Relaxed structures: C2/m BiS2(110) on Pnma GeS(100)

1 cell of BiS2(110) on 5 of GeS(100), with [1-10] along [02-1]; the film is strained by +3.4% and +1.5% in the plane and −1.3% along its normal. The learned potential PET-MAD placed the film on the substrate, for up to three pairs of terminations. DFT then relaxed up to 6 Å on each side of the interface, with the rest of the substrate held and the rest of the film rigid, and the same atoms of each slab alone.

The interface (24 Bi, 50 Ge and 98 S atoms), relaxed in r2SCAN+rVV10:
172
Lattice="-7.2042 4.4093 0 -3.6021 -8.8186 0 0 0 61.44" pbc="T T F"
Ge -4.503 -6.173 6.752
Ge -8.105 -1.763 6.752
Ge -4.503 -1.763 6.752
Ge -0.901 -1.763 6.752
Ge -4.503 2.646 6.752
S -9.903 -4.572 7.062
S -6.301 -4.572 7.062
S -2.699 -4.572 7.062
S -6.301 -0.163 7.062
S -2.699 -0.163 7.062
S -4.499 -6.763 9.093
S -8.101 -2.353 9.093
S -4.499 -2.353 9.093
S -8.101 2.056 9.093
S -4.499 2.056 9.093
Ge -9.902 -3.952 9.395
Ge -6.3 -3.952 9.395
Ge -2.698 -3.952 9.395
Ge -6.3 0.457 9.395
Ge -2.698 0.457 9.395
Ge -8.105 -4.988 12.116
Ge -4.503 -4.988 12.116
Ge -8.105 -0.579 12.116
Ge -4.503 -0.579 12.116
Ge -0.9 -0.579 12.116
S -6.304 -6.584 12.412
S -2.702 -6.584 12.412
S -6.304 -2.174 12.412
S -2.702 -2.174 12.412
S -6.304 2.235 12.412
S -8.105 -4.379 14.481
S -4.503 -4.379 14.481
S -8.105 0.03 14.481
S -4.503 0.03 14.481
S -0.9 0.03 14.481
Ge -9.906 -2.784 14.777
Ge -6.304 -2.784 14.777
Ge -2.702 -2.784 14.777
Ge -6.304 1.626 14.777
Ge -2.702 1.626 14.777
Ge -8.105 -6.035 17.376
Ge -4.503 -6.035 17.376
Ge -8.105 -1.626 17.376
Ge -4.503 -1.626 17.376
Ge -0.9 -1.626 17.376
S -9.906 -4.44 17.671
S -6.304 -4.44 17.671
S -2.702 -4.44 17.671
S -6.304 -0.03 17.671
S -2.702 -0.03 17.671
S -4.503 -6.644 19.741
S -8.105 -2.235 19.741
S -4.503 -2.235 19.741
S -8.105 2.174 19.741
S -4.503 2.174 19.741
Ge -9.906 -3.83 20.036
Ge -6.304 -3.83 20.036
Ge -2.702 -3.83 20.036
Ge -6.304 0.579 20.036
Ge -2.702 0.579 20.036
Ge -8.105 -4.988 22.635
Ge -4.503 -4.988 22.635
Ge -8.105 -0.579 22.635
Ge -4.503 -0.579 22.635
Ge -0.9 -0.579 22.635
S -6.304 -6.584 22.93
S -2.702 -6.584 22.93
S -6.304 -2.174 22.93
S -2.702 -2.174 22.93
S -6.304 2.235 22.93
S -8.105 -4.379 25
S -4.503 -4.379 25
S -8.105 0.03 25
S -4.503 0.03 25
S -0.9 0.03 25
Ge -9.906 -2.784 25.296
Ge -6.304 -2.784 25.296
Ge -2.702 -2.784 25.296
Ge -6.304 1.626 25.296
Ge -2.702 1.626 25.296
Ge -8.051 -1.637 27.943
Ge -4.559 -1.579 27.853
Ge -4.502 -6.122 28.042
Ge -0.907 -1.672 27.956
Ge -4.506 2.655 28.093
S -6.328 -0.044 28.202
S -9.882 -4.535 28.331
S -2.712 -4.487 28.255
S -2.706 -0.052 28.281
S -6.302 -4.544 28.366
S -4.529 -2.197 30.239
S -8.104 -2.272 30.334
S -0.941 -2.205 30.32
S -4.478 -6.789 30.394
Ge -2.723 -3.705 30.484
S -4.481 2.064 30.463
Ge -9.846 -3.913 30.656
Ge -6.28 -3.779 30.659
Ge -2.694 0.386 30.687
Ge -6.378 0.594 30.957
Bi -3.536 -4.965 33.141
S -6.523 1.649 33.247
Bi -8.1 -5.614 33.506
S -3.361 -2.506 33.63
S -7.305 -2.349 33.912
S -3.51 0.775 34.289
S -1.429 0.641 34.413
S -8.575 -0.928 34.697
S -5.428 -5.022 35.09
Bi -7.973 2.522 35.391
S -9.292 -4.911 35.73
Bi -5.169 -2.496 35.721
Bi -3.303 -6.298 36.648
S -6.312 0.473 36.803
Bi -4.151 1.856 37.022
S -3.006 -3.79 37.303
S -6.896 -3.59 37.812
S -1.118 -0.696 38.049
S -3.198 -0.605 38.183
S -8.255 -2.123 38.342
S -4.944 -6.309 38.889
Bi -7.371 1.193 39.247
S -5.223 2.649 39.414
Bi -4.63 -3.827 39.613
Bi -10.001 -3.056 40.364
S -5.795 -0.712 40.568
Bi -3.648 0.742 40.731
S -2.482 -4.984 41.088
S -6.38 -4.761 41.634
S -7.818 2.534 41.8
S -2.704 -1.766 41.966
S -7.761 -3.284 42.125
S -4.45 -7.47 42.672
Bi -6.876 0.032 43.031
S -4.729 1.488 43.197
Bi -4.136 -4.988 43.396
Bi -9.506 -4.217 44.147
S -5.3 -1.873 44.351
Bi -3.154 -0.419 44.514
S -9.191 -1.736 44.871
S -5.885 -5.922 45.417
S -7.323 1.373 45.583
S -2.209 -2.927 45.749
S -7.267 -4.445 45.908
S -0.353 0.188 46.455
Bi -6.382 -1.129 46.813
S -4.235 0.326 46.98
Bi -3.642 -6.149 47.179
Bi -9.012 -5.378 47.93
S -4.806 -3.034 48.134
Bi -2.659 -1.58 48.297
S -8.697 -2.897 48.654
S -5.391 -7.083 49.2
S -6.829 0.212 49.366
S -1.715 -4.088 49.532
S -6.788 -5.654 49.773
S -7.014 3.406 50.23
Bi -5.899 -2.205 50.513
S -3.749 -0.838 50.75
Bi -3.15 -7.314 50.87
Bi -4.868 2.025 51.807
S -4.368 -4.256 51.899
Bi -2.046 -2.862 52.37
S -8.312 -4.246 52.611
S -1.439 0.477 52.743
S -6.433 -1.106 53.119
S -8.513 -1.027 53.091
S -6.32 -6.968 53.575
S -6.721 1.982 53.962
Bi -5.384 -3.437 54.094
Bi -10.19 -4.403 54.377
S -3.254 -2.241 54.627

The strained slab of C2/m BiS2(110) alone (24 Bi and 48 S atoms), relaxed in r2SCAN+rVV10:
72
Lattice="-7.2042 4.4093 0 -3.6021 -8.8186 0 0 0 35.84" pbc="T T F"
S -6.787 1.873 7.095
Bi -3.428 -4.793 7.315
Bi -8.264 -5.739 7.617
S -3.327 -2.359 7.702
S -7.336 -2.26 8.083
S -3.606 0.734 8.542
S -1.524 0.671 8.643
S -8.589 -0.867 8.943
S -5.337 -4.956 9.051
Bi -0.793 -1.915 9.349
S -9.3 -4.933 9.817
Bi -5.188 -2.408 9.848
Bi -3.324 -6.306 10.793
S -6.292 0.453 10.919
Bi -4.14 1.827 11.164
S -3.041 -3.795 11.432
S -6.885 -3.563 11.891
S -1.121 -0.708 12.222
S -3.207 -0.608 12.307
S -8.264 -2.126 12.467
S -4.953 -6.312 13.013
Bi -7.379 1.19 13.372
S -5.232 2.646 13.538
Bi -4.639 -3.83 13.737
Bi -10.009 -3.059 14.488
S -5.803 -0.715 14.693
Bi -3.657 0.739 14.855
S -2.49 -4.987 15.212
S -6.388 -4.765 15.759
S -7.826 2.531 15.924
S -2.713 -1.769 16.09
S -7.77 -3.287 16.25
S -4.458 -7.473 16.796
Bi -6.885 0.029 17.155
S -4.738 1.484 17.321
Bi -4.145 -4.991 17.52
Bi -9.515 -4.22 18.271
S -5.309 -1.876 18.476
Bi -3.163 -0.422 18.638
S -9.2 -1.739 18.995
S -5.894 -5.926 19.542
S -7.332 1.37 19.707
S -2.218 -2.93 19.873
S -7.275 -4.448 20.033
S -0.362 0.185 20.579
Bi -6.391 -1.132 20.938
S -4.243 0.323 21.104
Bi -3.65 -6.152 21.303
Bi -9.02 -5.381 22.054
S -4.814 -3.037 22.259
Bi -2.668 -1.583 22.421
S -8.706 -2.9 22.778
S -5.4 -7.087 23.325
S -6.838 0.209 23.491
S -1.724 -4.091 23.656
S -6.797 -5.658 23.898
S -7.023 3.403 24.355
Bi -5.907 -2.209 24.637
S -3.757 -0.841 24.874
Bi -3.159 -7.317 24.995
Bi -4.877 2.022 25.932
S -4.377 -4.259 26.023
Bi -2.054 -2.865 26.494
S -8.321 -4.249 26.735
S -1.448 0.474 26.868
S -6.441 -1.109 27.243
S -8.522 -1.03 27.215
S -6.329 -6.971 27.699
S -6.73 1.979 28.086
Bi -5.393 -3.44 28.218
Bi -10.198 -4.406 28.502
S -3.263 -2.244 28.751
